Relaxed structures: Fm-3m NbN(100) on P2/c ScTaO4(010)

5 cells of NbN(100) on 2 of ScTaO4(010), with [031] along [101]; the film is strained by +4.0% and −2.7% in the plane and +0.1% along its normal. The learned potential PET-MAD placed the film on the substrate, for up to three pairs of terminations. DFT then relaxed up to 6 Å on each side of the interface, with the rest of the substrate held and the rest of the film rigid, and the same atoms of each slab alone.

The interface (30 N, 30 Nb, 64 O, 16 Sc and 16 Ta atoms), relaxed in r2SCAN+rVV10:
156
Lattice="-4.6735 5.1068 0 -4.9332 -5.1068 0 0 0 48" pbc="T T F"
O -3.641 -2.82 6.756
O -6.046 0.28 6.756
O -1.242 0.28 6.756
O -3.511 2.287 6.756
Sc -4.843 -1.269 7.366
Sc -4.713 3.837 7.366
Ta -7.182 1.281 7.843
Ta -2.379 1.281 7.843
O -6.194 -2.278 8.376
O -8.296 -0.264 8.38
O -3.493 -0.264 8.38
O -6.064 2.829 8.376
O -3.544 -2.838 9.527
O -6.137 0.292 9.529
O -1.334 0.292 9.529
O -3.414 2.269 9.527
Ta -7.237 -1.275 9.988
Ta -2.434 -1.275 9.988
Sc -4.9 -3.831 10.747
Sc -4.771 1.276 10.747
O -5.994 -2.083 11.144
O -8.484 -0.47 11.145
O -3.68 -0.47 11.145
O -5.865 3.024 11.144
O -3.746 -3.035 12.421
O -5.926 0.482 12.421
O -1.123 0.482 12.421
O -3.616 2.072 12.421
Sc -4.836 -1.277 12.777
Sc -4.706 3.83 12.777
Ta -7.173 1.277 13.601
Ta -2.369 1.277 13.601
O -6.214 -2.226 14.01
O -8.261 -0.328 14.01
O -3.458 -0.328 14.01
O -6.084 2.881 14.01
O -3.523 -2.881 15.207
O -6.149 0.328 15.207
O -1.346 0.328 15.207
O -3.393 2.226 15.207
Ta -7.238 -1.277 15.616
Ta -2.434 -1.277 15.616
Sc -4.901 -3.83 16.44
Sc -4.771 1.277 16.44
O -5.991 -2.072 16.796
O -8.484 -0.482 16.796
O -3.681 -0.482 16.796
O -5.861 3.035 16.796
O -3.746 -3.035 18.097
O -5.926 0.482 18.097
O -1.123 0.482 18.097
O -3.616 2.072 18.097
Sc -4.836 -1.277 18.452
Sc -4.706 3.83 18.452
Ta -7.173 1.277 19.277
Ta -2.369 1.277 19.277
O -6.214 -2.226 19.686
O -8.261 -0.328 19.686
O -3.458 -0.328 19.686
O -6.084 2.881 19.686
O -3.523 -2.881 20.883
O -6.149 0.328 20.883
O -1.346 0.328 20.883
O -3.393 2.226 20.883
Ta -7.238 -1.277 21.291
Ta -2.434 -1.277 21.291
Sc -4.901 -3.83 22.116
Sc -4.771 1.277 22.116
O -5.991 -2.072 22.471
O -8.484 -0.482 22.471
O -3.681 -0.482 22.471
O -5.861 3.035 22.471
O -3.777 -3.001 23.689
O -5.897 0.447 23.687
O -1.152 0.484 23.867
O -3.586 2.064 23.864
Sc -4.706 3.828 24.028
Sc -4.84 -1.277 24.227
Ta -7.175 1.275 24.829
Ta -2.371 1.272 25.089
O -8.307 -0.337 25.249
O -6.038 2.885 25.25
O -6.126 -2.309 25.572
O -3.55 -0.252 25.573
O -3.435 -2.904 26.346
O -6.232 0.338 26.339
O -1.393 0.321 26.78
O -3.354 2.225 26.766
Ta -2.065 -1.506 26.988
Ta -7.6 -1.062 26.98
Sc -5.005 -3.138 27.634
Sc -4.663 0.565 27.622
O -8.687 0.05 28.009
O -5.654 2.486 28.015
O -6.093 -1.279 28.104
O -3.572 -1.282 28.105
N -5.271 -2.986 29.883
N -4.394 0.403 29.88
N -3.263 3.186 29.937
N -1.472 -0.659 29.975
Nb -3.442 -1.644 30.242
Nb -6.23 -0.913 30.231
Nb -8.987 0.064 30.219
N -7.173 1.274 30.176
Nb -5.344 2.448 30.228
Nb -2.375 1.279 30.268
Nb -5.397 -2.765 32.171
Nb -1.472 -0.89 32.24
Nb -4.295 0.103 32.175
Nb -3.35 3.304 32.226
Nb -7.171 1.116 32.289
N -3.406 -1.928 32.447
N -9.184 0.272 32.405
N -2.387 1.235 32.351
N -5.221 2.167 32.408
N -6.282 -0.813 32.465
N -5.371 -2.753 34.44
N -4.303 0.293 34.422
N -1.459 -0.729 34.472
N -7.172 1.328 34.508
N -3.273 3.398 34.458
Nb -3.407 -1.705 34.65
Nb -9.127 0.359 34.646
Nb -2.373 1.367 34.647
Nb -5.187 2.37 34.627
Nb -6.247 -0.671 34.665
Nb -5.414 -3.165 36.723
N -3.467 -2.144 36.723
N -6.323 -1.122 36.723
Nb -1.52 -1.122 36.723
N -9.179 -0.101 36.723
Nb -4.376 -0.101 36.723
Nb -7.232 0.92 36.723
N -2.429 0.92 36.723
N -5.285 1.942 36.723
Nb -3.337 2.963 36.723
N -5.41 -3.155 38.884
N -1.516 -1.113 38.884
N -4.372 -0.091 38.884
N -7.228 0.93 38.884
N -3.333 2.973 38.884
Nb -3.463 -2.133 39.064
Nb -6.319 -1.112 39.064
Nb -9.175 -0.091 39.064
Nb -2.425 0.931 39.064
Nb -5.281 1.952 39.064
Nb -5.41 -3.166 40.988
Nb -1.516 -1.123 40.988
Nb -4.372 -0.102 40.988
Nb -7.228 0.92 40.988
Nb -3.333 2.962 40.988
N -3.462 -2.143 41.254
N -6.318 -1.122 41.254
N -9.174 -0.1 41.254
N -2.424 0.921 41.254
N -5.28 1.942 41.254

The strained slab of Fm-3m NbN(100) alone (30 N and 30 Nb atoms), relaxed in r2SCAN+rVV10:
60
Lattice="-4.6735 5.1068 0 -4.9332 -5.1068 0 0 0 25.6" pbc="T T F"
N -5.347 -2.811 7.126
N -1.452 -0.769 7.126
N -4.308 0.253 7.126
N -7.164 1.274 7.126
N -3.269 3.317 7.126
Nb -3.406 -1.76 7.462
Nb -6.263 -0.739 7.462
Nb -9.118 0.282 7.462
Nb -2.368 1.304 7.462
Nb -5.224 2.325 7.462
Nb -5.368 -2.958 9.429
Nb -1.473 -0.915 9.429
Nb -4.329 0.106 9.429
Nb -7.185 1.127 9.429
Nb -3.29 3.17 9.429
N -3.421 -1.933 9.583
N -6.277 -0.912 9.583
N -9.133 0.109 9.583
N -2.382 1.131 9.583
N -5.238 2.152 9.583
N -5.361 -2.763 11.638
N -1.466 -0.72 11.638
N -4.322 0.301 11.638
N -7.178 1.323 11.638
N -3.284 3.366 11.638
Nb -3.409 -1.71 11.816
Nb -6.265 -0.689 11.816
Nb -9.121 0.333 11.816
Nb -2.371 1.354 11.816
Nb -5.227 2.375 11.816
Nb -5.449 -3.169 13.888
N -3.502 -2.147 13.888
N -6.358 -1.126 13.888
Nb -1.555 -1.126 13.888
N -9.214 -0.105 13.888
Nb -4.411 -0.105 13.888
Nb -7.267 0.917 13.888
N -2.464 0.917 13.888
N -5.32 1.938 13.888
Nb -3.372 2.959 13.888
N -5.446 -3.159 16.049
N -1.551 -1.116 16.049
N -4.407 -0.095 16.049
N -7.263 0.926 16.049
N -3.368 2.969 16.049
Nb -3.498 -2.137 16.23
Nb -6.354 -1.116 16.23
Nb -9.21 -0.094 16.23
Nb -2.46 0.927 16.23
Nb -5.316 1.948 16.23
Nb -5.446 -3.169 18.153
Nb -1.551 -1.127 18.153
Nb -4.407 -0.105 18.153
Nb -7.263 0.916 18.153
Nb -3.368 2.959 18.153
N -3.498 -2.147 18.419
N -6.354 -1.125 18.419
N -9.21 -0.104 18.419
N -2.459 0.917 18.419
N -5.315 1.939 18.419
